Relaxed structures from a DFT study of gaseous TaO2Br; name: bromodioxotantalum

They can include metastable forms and fragments. An ion may have rearranged or come apart. Learned potentials proposed many of the starting structures.

The neutral form of TaO2Br (1 Br, 2 O and 1 Ta atoms, singlet), relaxed in ωB97X-D3(BJ):
4
pbc="F F F"
Ta -0.205 0.42 -0.092
O -0.053 -0.119 -1.72
O 1.331 1.023 0.402
Br -1.073 -1.325 1.41

The cation of TaO2Br (1 Br, 2 O and 1 Ta atoms, charge +1, doublet), relaxed in ωB97X-D3(BJ):
4
pbc="F F F"
Ta 0.436 -0.406 -0.117
O -0.198 0.083 -1.602
O 1.138 1.217 0.397
Br -1.375 -0.893 1.322

The anion of TaO2Br (1 Br, 2 O and 1 Ta atoms, charge -1, doublet), relaxed in ωB97X-D3(BJ):
4
pbc="F F F"
Ta -0.075 0.286 -0.145
O 0.261 -0.259 -1.785
O 1.276 1.187 0.537
Br -1.461 -1.215 1.393
